Relaxed surfaces of FeF3 (P21/m)

Miller indices refer to the conventional cell with roughly a = 10.1 Å, b = 7.6 Å, c = 7.4 Å, beta = 90.2°. A slab's termination, or an adsorbate's site, needn't be the most stable one. Unless it was free, the lattice is the bulk crystal's, which may come from another functional.

A (001) slab (60 F and 20 Fe atoms), relaxed in r2SCAN+U:
80
Lattice="7.5194 0 0 0 10.1322 0 0 0 28.9927" pbc="T T F"
F 3.43 7.462 7.034
F 7.22 2.761 7.075
F 3.543 5.077 8.448
F 5.726 6.818 8.448
F 0.28 5.114 8.468
F 1.978 2.917 8.632
Fe 3.766 7.028 8.714
Fe 0.009 3.17 8.766
F 5.605 3.572 9.112
Fe 7.486 6.855 9.12
Fe 3.734 3.347 9.174
F 1.833 7.141 9.206
F 7.272 8.75 9.394
F 4.055 8.86 9.378
F 7.257 1.365 9.471
F 4.041 1.482 9.501
F 1.893 0.034 10.38
F 0.324 3.614 10.736
F 4.076 6.522 10.669
Fe 3.774 0.013 10.768
Fe 0.013 10.126 10.769
F 3.358 3.757 10.943
F 7.121 6.385 10.875
F 5.652 10.107 11.18
F 0.291 8.698 12.07
F 3.472 8.746 12.072
F 0.285 1.307 12.173
F 3.494 1.35 12.174
F 5.622 2.99 12.255
F 1.87 6.525 12.362
Fe 3.768 6.891 12.517
Fe 0.009 3.186 12.568
Fe 0.007 6.906 12.731
Fe 3.766 3.172 12.779
F 5.636 7.262 12.879
F 1.871 3.367 13.083
F 7.241 5.029 13.089
F 4.069 5.056 13.081
F 7.184 2.695 14.442
F 3.425 7.319 14.406
F 4.094 2.704 14.587
F 0.336 7.327 14.55
F 0.278 4.994 15.904
F 3.45 4.967 15.912
F 5.648 6.656 15.909
F 1.883 2.761 16.114
Fe 3.753 6.851 16.214
Fe 7.513 3.117 16.261
Fe 7.511 6.837 16.425
Fe 3.751 3.132 16.476
F 5.65 3.498 16.631
F 1.897 7.033 16.737
F 4.026 8.673 16.819
F 7.235 8.716 16.82
F 4.047 1.277 16.921
F 7.228 1.325 16.923
F 1.867 10.048 17.812
F 0.398 3.638 18.118
F 4.161 6.266 18.05
Fe 3.745 10.01 18.224
Fe 7.507 10.029 18.224
F 3.444 3.501 18.324
F 7.196 6.409 18.257
F 5.626 9.988 18.612
F 3.478 8.541 19.491
F 0.263 8.658 19.522
F 3.465 1.163 19.615
F 0.247 1.273 19.598
F 5.687 2.882 19.787
Fe 3.786 6.676 19.819
Fe 0.033 3.168 19.872
F 1.914 6.451 19.881
Fe 7.511 6.853 20.227
Fe 3.753 2.995 20.279
F 5.542 7.105 20.361
F 1.793 3.205 20.545
F 3.977 4.946 20.545
F 7.239 4.909 20.525
F 0.3 7.262 21.918
F 4.089 2.561 21.959

A (001) slab (60 F and 20 Fe atoms, net moment 1.6 μB), relaxed in r2SCAN+U with the first 28 atoms held:
80
Lattice="7.5194 0 0 0 10.1322 0 0 0 27.5414" pbc="T T F"
F 1.88 6.505 10.934
Fe 0.001 3.174 11.223
Fe 3.759 3.174 11.223
Fe 3.76 6.893 11.166
Fe 7.519 6.893 11.166
F 5.64 7.272 11.405
F 1.88 3.389 11.617
F 4.075 5.038 11.613
F 7.204 5.038 11.613
F 0.315 7.311 13.022
F 3.445 7.311 13.022
F 4.075 2.712 13.068
F 7.204 2.712 13.068
F 0.316 4.984 14.477
F 3.444 4.984 14.477
F 5.64 6.634 14.473
F 1.88 2.751 14.685
Fe 0.001 3.13 14.924
Fe 3.759 3.13 14.924
Fe -0.001 6.849 14.867
Fe 3.76 6.849 14.867
F 5.64 3.518 15.156
F 1.88 7.078 15.261
F 4.052 8.708 15.347
F 7.227 8.708 15.347
F 4.073 1.3 15.459
F 7.206 1.3 15.459
F 1.88 10.064 16.323
F 5.641 6.897 6.793
F 0.32 5.099 6.884
F 3.683 5.088 6.854
F 1.87 2.941 6.962
F 5.832 3.408 7.102
F 2.076 7.179 7.15
Fe 3.843 3.244 7.513
Fe 3.907 6.883 7.503
Fe 0.075 6.962 7.453
Fe 0.138 3.314 7.571
F 7.371 8.868 7.782
F 4.101 1.362 7.899
F 7.36 1.455 7.943
F 4.08 8.764 7.853
F 1.948 0.036 8.822
Fe 3.818 0.014 9.262
F 4.09 6.374 9.275
F 7.164 6.466 9.308
Fe 0.074 10.127 9.25
F 3.377 3.638 9.384
F 0.359 3.758 9.355
F 5.706 10.093 9.599
F 0.339 8.719 10.524
F 3.497 8.683 10.486
F 0.327 1.356 10.604
F 3.533 1.298 10.658
F 5.655 2.972 10.74
F 4.074 6.375 16.689
F 7.205 6.374 16.69
F 0.332 3.536 16.769
F 3.428 3.536 16.77
Fe 0.004 10.018 16.775
Fe 3.756 10.019 16.775
F 5.64 9.984 17.156
F 0.337 8.605 17.997
F 3.423 8.606 17.997
F 0.307 1.223 18.109
F 3.452 1.223 18.11
F 5.639 2.829 18.081
F 1.879 6.368 18.22
Fe 3.779 3.068 18.632
Fe 7.5 3.067 18.632
Fe 0.014 6.779 18.597
Fe 3.745 6.78 18.598
F 5.64 7.174 18.67
F 1.88 3.317 18.895
F 4.119 4.915 18.927
F 7.16 4.915 18.927
F 4.086 2.624 20.288
F 7.193 2.624 20.289
F 0.306 7.159 20.278
F 3.453 7.16 20.28

A (100) slab (60 F and 20 Fe atoms), relaxed in r2SCAN+U with the first 49 atoms held:
80
Lattice="7.404 0 0 0 7.5194 0 0 0 34.4569" pbc="T T F"
F 1.442 5.64 11.427
Fe 1.832 0.001 11.661
Fe 5.533 0.001 11.672
Fe 1.832 3.759 11.661
Fe 5.533 3.759 11.672
F 2.223 1.88 11.882
F 7.387 0.336 12.111
F 7.387 3.424 12.111
F 5.76 5.64 12.064
F 5.06 0.316 13.52
F 5.06 3.444 13.52
F 2.195 4.075 13.531
F 2.195 7.204 13.531
F 7.271 4.095 14.94
F 7.271 7.184 14.94
F 1.494 1.88 14.987
F 5.031 5.64 15.169
Fe 5.422 -0.001 15.39
Fe 1.721 3.76 15.379
Fe 5.422 3.76 15.39
Fe 1.721 7.519 15.379
F 5.812 1.88 15.624
F 3.57 0.315 15.825
F 3.57 3.445 15.825
F 1.954 5.64 15.761
F 1.159 0.313 17.201
F 1.159 3.446 17.201
F 5.874 4.052 17.256
F 5.874 7.227 17.256
Fe 7.254 0 18.591
F 6.83 1.88 18.627
Fe 7.254 3.76 18.591
F 0.275 5.64 18.556
F 1.23 0.292 19.926
F 1.23 3.467 19.926
F 5.946 4.073 19.981
F 5.946 7.206 19.981
F 5.15 1.88 21.421
F 3.535 4.075 21.358
F 3.535 7.204 21.358
F 1.292 5.64 21.558
Fe 1.683 0.001 21.792
Fe 5.384 0.001 21.803
Fe 1.683 3.759 21.792
Fe 5.384 3.759 21.803
F 2.074 1.88 22.013
F 7.237 0.336 22.242
F 7.237 3.424 22.242
F 5.611 5.64 22.195
F 7.347 0.094 6.836
F 7.336 3.669 6.836
Fe 0.002 0.007 8.586
Fe 0 3.753 8.586
F 0.396 5.639 8.663
F 7.014 1.88 8.867
F 1.507 0.282 9.768
F 1.505 3.478 9.768
F 5.97 4.099 9.821
F 5.971 7.18 9.821
F 5.299 1.88 11.303
F 3.683 4.086 11.263
F 3.684 7.193 11.263
F 4.819 0.371 23.6
F 2.14 4.141 23.615
F 4.988 3.466 23.689
F 1.97 7.23 23.697
F 1.386 1.903 25.173
F 7.196 3.987 25.171
F 7.054 7.146 25.15
F 4.905 5.641 25.336
Fe 1.649 3.767 25.375
Fe 5.215 7.507 25.381
Fe 5.31 3.727 25.68
Fe 1.53 7.503 25.662
F 5.617 1.774 25.844
F 3.457 0.215 26.021
F 3.389 3.411 26.001
F 1.776 5.558 25.959
F 1.03 0.339 27.329
F 5.7 4.058 27.38

A (010) slab (60 F and 20 Fe atoms), relaxed in r2SCAN+U with the first 35 atoms held:
80
Lattice="7.404 0 0 0.1496 10.1311 0 0 0 29.1788" pbc="T T F"
F 1.309 1.39 12.396
F 3.72 2.767 12.395
F 5.209 5.071 12.394
F 0.133 6.48 12.374
F 1.53 8.796 12.417
Fe 0 0 12.71
Fe 1.871 3.212 12.71
Fe 5.572 3.201 12.71
Fe 1.982 6.93 12.709
Fe 5.683 6.919 12.709
F 6.024 1.335 13.002
F 7.421 3.651 13.045
F 2.344 5.06 13.025
F 3.834 7.364 13.025
F 6.245 8.741 13.023
F 0.425 0.035 14.589
F 2.104 2.83 14.589
F 5.181 3.422 14.589
F 5.91 6.527 14.589
F 1.592 7.164 14.589
F 7.421 3.651 16.134
F 6.024 1.335 16.177
F 2.344 5.06 16.154
F 3.834 7.364 16.154
F 6.245 8.741 16.156
Fe 0 0 16.469
Fe 1.871 3.212 16.468
Fe 5.572 3.201 16.469
Fe 1.982 6.93 16.47
Fe 5.683 6.919 16.47
F 1.309 1.39 16.783
F 3.72 2.767 16.784
F 5.209 5.071 16.785
F 0.133 6.48 16.805
F 1.53 8.796 16.762
F 2.029 2.892 7.031
F 5.956 6.53 7.137
F 6.049 1.436 8.437
F 2.238 5.175 8.51
F 3.738 7.418 8.546
F 7.343 3.73 8.553
F 1.42 8.788 8.647
F 6.146 8.859 8.555
Fe 1.85 3.229 8.769
Fe 5.641 6.955 8.84
Fe 7.3 0.03 8.97
F 3.776 2.811 9.045
Fe 1.971 6.958 9.032
F 1.241 1.354 9.093
Fe 5.606 3.233 9.064
F 5.149 5.057 9.229
F 0.14 6.614 9.309
F 1.704 3.53 10.738
F 6.014 2.866 10.834
F 2.423 6.789 10.82
F 5.435 7.275 10.783
F 7.125 10.063 10.806
F 5.919 3.043 18.342
F 1.563 3.702 18.277
F 2.365 6.689 18.329
F 5.391 7.361 18.294
F 7.172 10.049 18.327
F 1.369 1.413 19.839
F 0.11 6.417 19.834
F 1.556 8.767 19.84
F 3.664 2.761 19.912
Fe 1.845 3.227 20.074
F 5.3 5.072 20.057
Fe 5.702 6.919 20.094
Fe 1.976 6.928 20.338
Fe 0.218 10.097 20.308
F 6.015 1.251 20.357
Fe 5.564 3.126 20.379
F 2.342 4.984 20.55
F 3.912 7.265 20.594
F 6.299 8.621 20.614
F 0.086 3.533 20.676
F 0.487 0.13 22.014
F 1.502 7.133 22.03
F 5.129 3.283 22.087
